Relaxed point defects in PbSr3Ga2Ta2O12 (R-3)

Each is one defect in a periodic cell, named by the atoms that it adds and removes. Nearby atoms may have rearranged, and its site needn't be the most stable one. Unless it was free, the lattice is the bulk crystal's, which may come from another functional.

One O vacancy (Ga8O47Pb4Sr12Ta8), relaxed in r2SCAN:
79
Lattice="5.5924 -3.2288 9.1021 -5.5924 -3.2288 9.1021 0 0 -27.3064" pbc="T T T"
O -1.333 -1.008 -21.455
O 0.257 -1.582 -19.245
Ga 0.005 -3.228 -18.196
O -4.139 -2.477 -17.091
O -1.366 -2.349 -17.097
O 1.477 -2.684 -16.883
Ta -2.837 -1.649 -15.905
O -2.621 -3.234 -14.792
Sr -0.042 -3.229 -14.795
Pb 5.217 -3.243 -14.786
O 1.45 -1.085 -14.622
Ga -2.808 -4.832 -13.661
Ga 2.83 -4.738 -13.729
Ga 0.005 -0.008 -13.657
O 1.426 -3.856 -12.589
O -1.37 -4.106 -12.488
O -4.113 -3.98 -12.478
O -0.202 -1.574 -12.456
Ta -5.543 -3.243 -11.366
Ta -0.002 -3.217 -11.375
Sr -2.756 -4.861 -10.295
O 0.155 -4.862 -10.264
O 1.397 -2.363 -10.265
Sr 2.797 -4.832 -10.246
O 4.191 -2.523 -10.189
O -1.424 -2.588 -10.143
Ga 2.798 -1.615 -9.102
O -1.388 -5.536 -8.008
O -3.003 -3.234 -7.959
Sr 0.041 -3.224 -7.968
O 2.701 -3.23 -7.959
Pb 5.393 -3.215 -7.98
O -1.386 -0.978 -7.872
Ta -2.837 -4.76 -6.884
O -1.417 -3.945 -5.754
O 1.423 -4.052 -5.65
O 4.198 -3.972 -5.721
O 0.156 -1.601 -5.665
Sr 2.797 -1.62 -5.698
Ga 0.009 -3.238 -4.544
O -1.39 -2.371 -3.456
O -0.177 -4.88 -3.428
Sr 2.781 -4.841 -3.425
O -4.163 -2.51 -3.384
Sr -2.793 -4.804 -3.339
O 1.428 -2.572 -3.329
Ta -2.778 -1.61 -2.278
O 1.414 -5.467 -1.235
O 3.054 -3.202 -1.157
O -2.628 -3.238 -1.136
Sr 0.012 -3.228 -1.139
O 1.399 -0.958 -1.044
Ga 2.804 -4.803 -0.029
Ga 0.009 -0.01 0.006
O 1.451 -3.861 1.029
O -4.158 -3.967 1.12
Sr -2.793 -1.678 1.083
O -1.367 -4.13 1.18
O -0.175 -1.608 1.183
Ta 0.047 -3.246 2.285
Ta 5.589 -3.229 2.262
O 0.25 -4.927 3.347
Sr 2.832 -4.795 3.439
O 4.181 -2.5 3.44
O 1.438 -2.425 3.386
O -1.37 -2.662 3.521
O -1.384 -5.471 5.574
O -3.03 -3.204 5.673
Sr 0.021 -3.23 5.689
O 2.669 -3.236 5.7
Ta -2.793 -4.807 6.802
Pb -0.019 -6.427 7.939
O -1.413 -3.854 7.859
O 1.401 -4.115 8.019
O 4.172 -3.967 7.96
O -0.204 -4.884 10.186
Sr -2.814 -4.823 10.243
O 1.384 -5.501 12.406
Pb 0.044 -6.417 14.756
